Relaxed structures from a DFT study of AlMe3 adsorbed on hydroxylated monoclinic HfO2(001), with 7.6 bridging OH per nm²

They can include metastable forms and reference structures, such as a clean host or a free molecule. Learned potentials proposed many of the starting structures, and made any amorphous part.

A slab (AlC3H25Hf32O72), relaxed in r2SCAN+rVV10 with the first 36 atoms held:
133
Lattice="10.179 0 0 0 10.3684 0 0 0 32" pbc="T T F"
H 3.292 1.962 5
H 8.381 1.962 5.001
H 3.289 7.146 5
H 8.379 7.145 5
O 3.831 1.323 5.473
O 8.92 1.323 5.473
O 3.829 6.508 5.472
O 8.919 6.507 5.472
H 0.565 0.193 5.641
H 5.654 0.192 5.641
H 0.564 5.377 5.64
H 5.653 5.374 5.643
O 4.339 3.885 5.775
O 9.429 3.885 5.775
O 4.34 9.069 5.774
O 9.429 9.069 5.774
O 1.188 0.791 6.1
O 6.277 0.791 6.099
O 1.187 5.975 6.099
O 6.276 5.973 6.1
Hf 2.993 4.966 6.691
Hf 8.083 4.966 6.691
Hf 2.994 10.15 6.691
Hf 8.083 10.15 6.691
Hf 5.069 2.405 6.925
Hf 10.159 2.406 6.925
Hf 5.069 7.59 6.924
Hf 10.158 7.59 6.924
O 1.733 3.438 7.218
O 6.823 3.437 7.218
O 1.733 8.621 7.218
O 6.823 8.621 7.218
O 3.591 1.225 8.029
O 8.681 1.225 8.029
O 3.591 6.409 8.028
O 8.681 6.409 8.028
O 4.039 3.888 8.309
O 9.122 3.889 8.316
O 4.035 9.071 8.308
O 9.123 9.07 8.307
O 5.903 1.646 8.834
O 0.813 1.65 8.838
O 0.808 6.835 8.843
O 5.906 6.828 8.837
Hf 2.465 2.775 9.2
Hf 7.549 2.776 9.204
Hf 2.464 7.954 9.198
Hf 7.556 7.954 9.203
Hf 9.79 0.215 9.649
Hf 4.696 0.217 9.65
Hf 4.709 5.398 9.658
Hf 9.787 5.402 9.661
O 1.306 4.277 9.926
O 1.303 9.448 9.934
O 6.387 9.441 9.939
O 6.396 4.265 9.957
O 3.129 1.327 10.594
O 8.217 1.327 10.591
O 3.134 6.511 10.598
O 8.21 6.511 10.623
O 3.63 3.837 10.867
O 8.711 3.844 10.885
O 3.62 9.021 10.87
O 8.713 9.014 10.865
O 0.348 0.884 11.532
O 5.453 0.9 11.521
O 0.35 6.071 11.547
O 5.453 6.082 11.547
Hf 2.057 4.942 11.812
Hf 7.158 4.955 11.847
Hf 2.05 10.128 11.812
Hf 7.152 10.142 11.797
Hf 4.295 2.396 12.262
Hf 9.386 2.405 12.265
Hf 4.265 7.573 12.265
Hf 9.373 7.578 12.288
O 0.9 3.456 12.561
O 5.987 3.481 12.607
O 0.857 8.678 12.61
O 5.936 8.698 12.618
O 2.719 1.27 13.156
O 7.804 1.294 13.158
O 2.69 6.458 13.167
O 7.785 6.475 13.249
O 3.186 3.94 13.42
O 3.162 9.123 13.432
O 8.254 9.15 13.402
O 8.308 3.985 13.475
O 5.003 1.74 14.245
O 10.088 1.762 14.244
O 4.974 6.943 14.253
O 10.059 6.972 14.286
Hf 1.69 2.738 14.504
Hf 6.777 2.732 14.52
Hf 6.722 7.977 14.489
Hf 1.666 7.957 14.551
Hf 3.746 0.205 14.784
Hf 8.844 0.213 14.764
Hf 3.72 5.394 14.783
Hf 8.858 5.418 14.885
O 0.534 4.421 15.154
O 5.525 4.351 15.287
O 0.513 9.628 15.3
O 5.569 9.59 15.338
O 7.421 1.202 15.692
O 2.4 1.286 15.706
H 1.103 4.974 15.724
H 6.139 5.014 15.67
O 2.399 6.498 15.718
H 1.132 10.256 15.731
H 6.218 10.271 15.652
O 7.26 6.418 15.791
O 8.082 8.924 15.836
O 8.039 3.762 15.914
O 2.88 3.845 15.981
O 2.928 9.033 15.993
H 3.405 3.222 16.488
H 3.441 8.381 16.475
H 7.959 8.827 16.791
H 7.911 3.665 16.862
H 0.201 6.458 16.985
C 9.618 5.879 17.521
H 9.967 4.846 17.584
Al 7.639 6.344 17.587
H 6.463 3.94 18.118
H 6.437 8.611 18.269
H 5.449 5.325 18.409
C 6.491 4.98 18.458
H 9.738 6.267 18.546
C 7.344 8.062 18.553
H 8.161 8.794 18.605
H 6.732 4.944 19.527
H 7.182 7.766 19.597

A slab (AlC3H25Hf32O72), relaxed in r2SCAN+rVV10 with the first 36 atoms held:
133
Lattice="10.179 0 0 0 10.3684 0 0 0 32" pbc="T T F"
H 3.292 1.962 5
H 8.381 1.962 5.001
H 3.289 7.146 5
H 8.379 7.145 5
O 3.831 1.323 5.473
O 8.92 1.323 5.473
O 3.829 6.508 5.472
O 8.919 6.507 5.472
H 0.565 0.193 5.641
H 5.654 0.192 5.641
H 0.564 5.377 5.64
H 5.653 5.374 5.643
O 4.339 3.885 5.775
O 9.429 3.885 5.775
O 4.34 9.069 5.774
O 9.429 9.069 5.774
O 1.188 0.791 6.1
O 6.277 0.791 6.099
O 1.187 5.975 6.099
O 6.276 5.973 6.1
Hf 2.993 4.966 6.691
Hf 8.083 4.966 6.691
Hf 2.994 10.15 6.691
Hf 8.083 10.15 6.691
Hf 5.069 2.405 6.925
Hf 10.159 2.406 6.925
Hf 5.069 7.59 6.924
Hf 10.158 7.59 6.924
O 1.733 3.438 7.218
O 6.823 3.437 7.218
O 1.733 8.621 7.218
O 6.823 8.621 7.218
O 3.591 1.225 8.029
O 8.681 1.225 8.029
O 3.591 6.409 8.028
O 8.681 6.409 8.028
O 4.038 3.888 8.31
O 9.122 3.889 8.316
O 4.035 9.07 8.308
O 9.123 9.07 8.307
O 0.813 1.65 8.838
O 5.903 1.645 8.834
O 0.808 6.835 8.842
O 5.906 6.827 8.837
Hf 2.465 2.775 9.2
Hf 7.548 2.776 9.204
Hf 2.464 7.954 9.198
Hf 7.556 7.954 9.203
Hf 9.79 0.215 9.649
Hf 4.696 0.217 9.65
Hf 4.708 5.398 9.658
Hf 9.787 5.402 9.661
O 1.305 4.276 9.927
O 1.303 9.448 9.934
O 6.387 9.441 9.939
O 6.396 4.265 9.957
O 3.129 1.327 10.594
O 8.217 1.327 10.591
O 3.134 6.511 10.598
O 8.21 6.511 10.623
O 3.629 3.837 10.867
O 8.711 3.843 10.885
O 3.619 9.021 10.87
O 8.713 9.014 10.865
O 0.348 0.884 11.531
O 5.453 0.9 11.521
O 0.35 6.072 11.547
O 5.453 6.082 11.547
Hf 2.056 4.942 11.812
Hf 7.158 4.955 11.847
Hf 2.049 10.127 11.812
Hf 7.152 10.141 11.797
Hf 4.294 2.396 12.262
Hf 9.385 2.405 12.266
Hf 4.264 7.572 12.265
Hf 9.372 7.578 12.288
O 0.899 3.456 12.562
O 5.986 3.481 12.608
O 0.856 8.678 12.61
O 5.936 8.698 12.618
O 2.718 1.27 13.157
O 7.803 1.294 13.158
O 2.69 6.457 13.167
O 7.784 6.475 13.249
O 3.185 3.939 13.42
O 3.162 9.122 13.433
O 8.254 9.15 13.403
O 8.307 3.985 13.475
O 5.002 1.739 14.245
O 10.087 1.761 14.244
O 4.973 6.942 14.253
O 10.059 6.971 14.285
Hf 1.688 2.737 14.504
Hf 6.776 2.732 14.52
Hf 6.722 7.976 14.489
Hf 1.666 7.957 14.552
Hf 3.745 0.205 14.784
Hf 8.843 0.212 14.764
Hf 3.719 5.394 14.783
Hf 8.856 5.417 14.884
O 0.532 4.419 15.157
O 5.524 4.35 15.288
O 0.512 9.628 15.301
O 5.568 9.589 15.338
O 7.42 1.202 15.692
O 2.398 1.286 15.706
H 1.101 4.97 15.729
H 6.138 5.013 15.67
O 2.399 6.498 15.718
H 1.131 10.255 15.732
H 6.217 10.27 15.654
O 7.26 6.417 15.791
O 8.081 8.922 15.836
O 8.038 3.762 15.914
O 2.879 3.844 15.981
O 2.926 9.033 15.993
H 3.404 3.222 16.489
H 3.441 8.382 16.476
H 7.959 8.825 16.791
H 7.905 3.67 16.862
H 0.196 6.457 16.979
C 9.615 5.883 17.524
H 9.963 4.85 17.592
Al 7.636 6.342 17.587
H 6.475 3.931 18.127
H 6.41 8.595 18.263
H 5.447 5.309 18.4
C 6.492 4.974 18.458
H 9.742 6.278 18.545
C 7.323 8.059 18.55
H 8.13 8.802 18.602
H 6.725 4.947 19.529
H 7.164 7.762 19.593

A slab (AlC3H25Hf32O72), relaxed in r2SCAN+rVV10 with the first 36 atoms held:
133
Lattice="10.179 0 0 0 10.3684 0 0 0 32" pbc="T T F"
H 3.292 1.962 5
H 8.381 1.962 5.001
H 3.289 7.146 5
H 8.379 7.145 5
O 3.831 1.323 5.473
O 8.92 1.323 5.473
O 3.829 6.508 5.472
O 8.919 6.507 5.472
H 0.565 0.193 5.641
H 5.654 0.192 5.641
H 0.564 5.377 5.64
H 5.653 5.374 5.643
O 4.339 3.885 5.775
O 9.429 3.885 5.775
O 4.34 9.069 5.774
O 9.429 9.069 5.774
O 1.188 0.791 6.1
O 6.277 0.791 6.099
O 1.187 5.975 6.099
O 6.276 5.973 6.1
Hf 2.993 4.966 6.691
Hf 8.083 4.966 6.691
Hf 2.994 10.15 6.691
Hf 8.083 10.15 6.691
Hf 5.069 2.405 6.925
Hf 10.159 2.406 6.925
Hf 5.069 7.59 6.924
Hf 10.158 7.59 6.924
O 1.733 3.438 7.218
O 6.823 3.437 7.218
O 1.733 8.621 7.218
O 6.823 8.621 7.218
O 3.591 1.225 8.029
O 8.681 1.225 8.029
O 3.591 6.409 8.028
O 8.681 6.409 8.028
O 4.038 3.888 8.31
O 9.122 3.889 8.316
O 4.035 9.07 8.308
O 9.123 9.07 8.307
O 0.813 1.65 8.838
O 5.903 1.645 8.834
O 0.808 6.835 8.842
O 5.906 6.827 8.837
Hf 2.465 2.775 9.2
Hf 7.548 2.776 9.204
Hf 2.464 7.954 9.198
Hf 7.556 7.954 9.203
Hf 9.79 0.215 9.649
Hf 4.696 0.217 9.65
Hf 4.708 5.398 9.658
Hf 9.787 5.402 9.661
O 1.306 4.276 9.927
O 1.303 9.448 9.934
O 6.387 9.441 9.939
O 6.396 4.265 9.957
O 3.129 1.327 10.594
O 8.217 1.326 10.591
O 3.134 6.511 10.598
O 8.21 6.511 10.623
O 3.629 3.837 10.867
O 8.711 3.843 10.885
O 3.62 9.021 10.87
O 8.713 9.014 10.865
O 0.348 0.884 11.531
O 5.453 0.899 11.521
O 0.35 6.072 11.547
O 5.453 6.082 11.547
Hf 2.056 4.942 11.812
Hf 7.158 4.955 11.847
Hf 2.049 10.127 11.812
Hf 7.152 10.141 11.797
Hf 4.294 2.396 12.262
Hf 9.386 2.405 12.266
Hf 4.265 7.572 12.265
Hf 9.372 7.577 12.288
O 0.899 3.456 12.562
O 5.986 3.481 12.608
O 0.856 8.678 12.61
O 5.936 8.698 12.618
O 2.718 1.27 13.157
O 7.803 1.294 13.158
O 2.69 6.457 13.167
O 7.784 6.475 13.249
O 3.185 3.939 13.42
O 3.162 9.122 13.433
O 8.254 9.15 13.403
O 8.307 3.985 13.475
O 5.002 1.739 14.245
O 10.087 1.76 14.244
O 4.974 6.942 14.253
O 10.059 6.971 14.285
Hf 1.689 2.737 14.505
Hf 6.776 2.731 14.52
Hf 6.722 7.976 14.489
Hf 1.666 7.957 14.551
Hf 3.745 0.205 14.784
Hf 8.842 0.213 14.764
Hf 3.719 5.393 14.784
Hf 8.857 5.417 14.884
O 0.533 4.42 15.155
O 5.524 4.35 15.288
O 0.512 9.627 15.3
O 5.567 9.589 15.337
O 7.42 1.202 15.692
O 2.398 1.286 15.706
H 1.101 4.971 15.727
H 6.138 5.012 15.672
O 2.399 6.498 15.718
H 1.131 10.255 15.733
H 6.217 10.27 15.653
O 7.261 6.418 15.791
O 8.08 8.923 15.836
O 8.038 3.762 15.914
O 2.879 3.844 15.981
O 2.926 9.033 15.993
H 3.404 3.222 16.49
H 3.44 8.382 16.476
H 7.958 8.825 16.791
H 7.904 3.67 16.862
H 0.198 6.453 16.978
C 9.617 5.88 17.523
H 9.963 4.846 17.588
Al 7.638 6.343 17.587
H 6.47 3.934 18.123
H 6.424 8.602 18.272
H 5.447 5.315 18.402
C 6.49 4.977 18.457
H 9.745 6.273 18.544
C 7.335 8.06 18.553
H 8.146 8.799 18.604
H 6.727 4.946 19.527
H 7.178 7.761 19.596

A slab (AlC3H25Hf32O72), relaxed in r2SCAN+rVV10 with the first 36 atoms held:
133
Lattice="10.179 0 0 0 10.3684 0 0 0 32" pbc="T T F"
H 3.292 1.962 5
H 8.381 1.962 5.001
H 3.289 7.146 5
H 8.379 7.145 5
O 3.831 1.323 5.473
O 8.92 1.323 5.473
O 3.829 6.508 5.472
O 8.919 6.507 5.472
H 0.565 0.193 5.641
H 5.654 0.192 5.641
H 0.564 5.377 5.64
H 5.653 5.374 5.643
O 4.339 3.885 5.775
O 9.429 3.885 5.775
O 4.34 9.069 5.774
O 9.429 9.069 5.774
O 1.188 0.791 6.1
O 6.277 0.791 6.099
O 1.187 5.975 6.099
O 6.276 5.973 6.1
Hf 2.993 4.966 6.691
Hf 8.083 4.966 6.691
Hf 2.994 10.15 6.691
Hf 8.083 10.15 6.691
Hf 5.069 2.405 6.925
Hf 10.159 2.406 6.925
Hf 5.069 7.59 6.924
Hf 10.158 7.59 6.924
O 1.733 3.438 7.218
O 6.823 3.437 7.218
O 1.733 8.621 7.218
O 6.823 8.621 7.218
O 3.591 1.225 8.029
O 8.681 1.225 8.029
O 3.591 6.409 8.028
O 8.681 6.409 8.028
O 4.038 3.888 8.31
O 9.122 3.889 8.316
O 4.035 9.071 8.308
O 9.123 9.07 8.307
O 0.813 1.65 8.838
O 5.903 1.645 8.834
O 0.808 6.835 8.842
O 5.906 6.827 8.837
Hf 2.464 2.775 9.2
Hf 7.548 2.776 9.204
Hf 2.464 7.954 9.198
Hf 7.556 7.954 9.203
Hf 9.79 0.215 9.649
Hf 4.696 0.217 9.65
Hf 4.708 5.398 9.658
Hf 9.787 5.402 9.661
O 1.305 4.276 9.927
O 1.302 9.448 9.934
O 6.387 9.441 9.939
O 6.396 4.265 9.957
O 3.129 1.327 10.594
O 8.217 1.327 10.591
O 3.134 6.511 10.598
O 8.21 6.511 10.623
O 3.629 3.837 10.867
O 8.711 3.843 10.885
O 3.619 9.021 10.87
O 8.713 9.014 10.865
O 0.348 0.884 11.531
O 5.453 0.9 11.521
O 0.35 6.072 11.547
O 5.453 6.082 11.547
Hf 2.056 4.942 11.812
Hf 7.157 4.955 11.847
Hf 2.049 10.127 11.812
Hf 7.151 10.141 11.797
Hf 4.294 2.396 12.263
Hf 9.385 2.405 12.266
Hf 4.264 7.572 12.265
Hf 9.372 7.578 12.288
O 0.898 3.456 12.562
O 5.986 3.481 12.608
O 0.856 8.678 12.61
O 5.936 8.698 12.618
O 2.717 1.27 13.157
O 7.803 1.294 13.158
O 2.689 6.457 13.167
O 7.784 6.475 13.249
O 3.185 3.939 13.42
O 3.162 9.122 13.432
O 8.253 9.15 13.403
O 8.307 3.985 13.475
O 5.002 1.739 14.245
O 10.087 1.761 14.244
O 4.973 6.942 14.253
O 10.059 6.971 14.285
Hf 1.688 2.738 14.505
Hf 6.776 2.732 14.52
Hf 6.721 7.976 14.489
Hf 1.665 7.957 14.552
Hf 3.745 0.205 14.784
Hf 8.842 0.213 14.764
Hf 3.719 5.394 14.783
Hf 8.856 5.417 14.883
O 0.532 4.42 15.157
O 5.524 4.35 15.287
O 0.512 9.628 15.301
O 5.567 9.59 15.338
O 7.419 1.202 15.691
O 2.398 1.286 15.706
H 1.101 4.971 15.728
H 6.138 5.013 15.669
O 2.398 6.498 15.718
H 1.131 10.255 15.732
H 6.217 10.27 15.653
O 7.259 6.417 15.79
O 8.08 8.922 15.837
O 8.037 3.762 15.915
O 2.879 3.845 15.981
O 2.926 9.033 15.993
H 3.404 3.222 16.49
H 3.44 8.382 16.476
H 7.955 8.828 16.791
H 7.899 3.674 16.862
H 0.193 6.458 16.98
C 9.613 5.884 17.525
H 9.96 4.851 17.592
Al 7.633 6.342 17.587
H 6.475 3.928 18.127
H 6.405 8.595 18.255
H 5.443 5.305 18.393
C 6.488 4.972 18.455
H 9.741 6.278 18.546
C 7.315 8.058 18.549
H 8.123 8.8 18.606
H 6.719 4.948 19.527
H 7.147 7.762 19.591
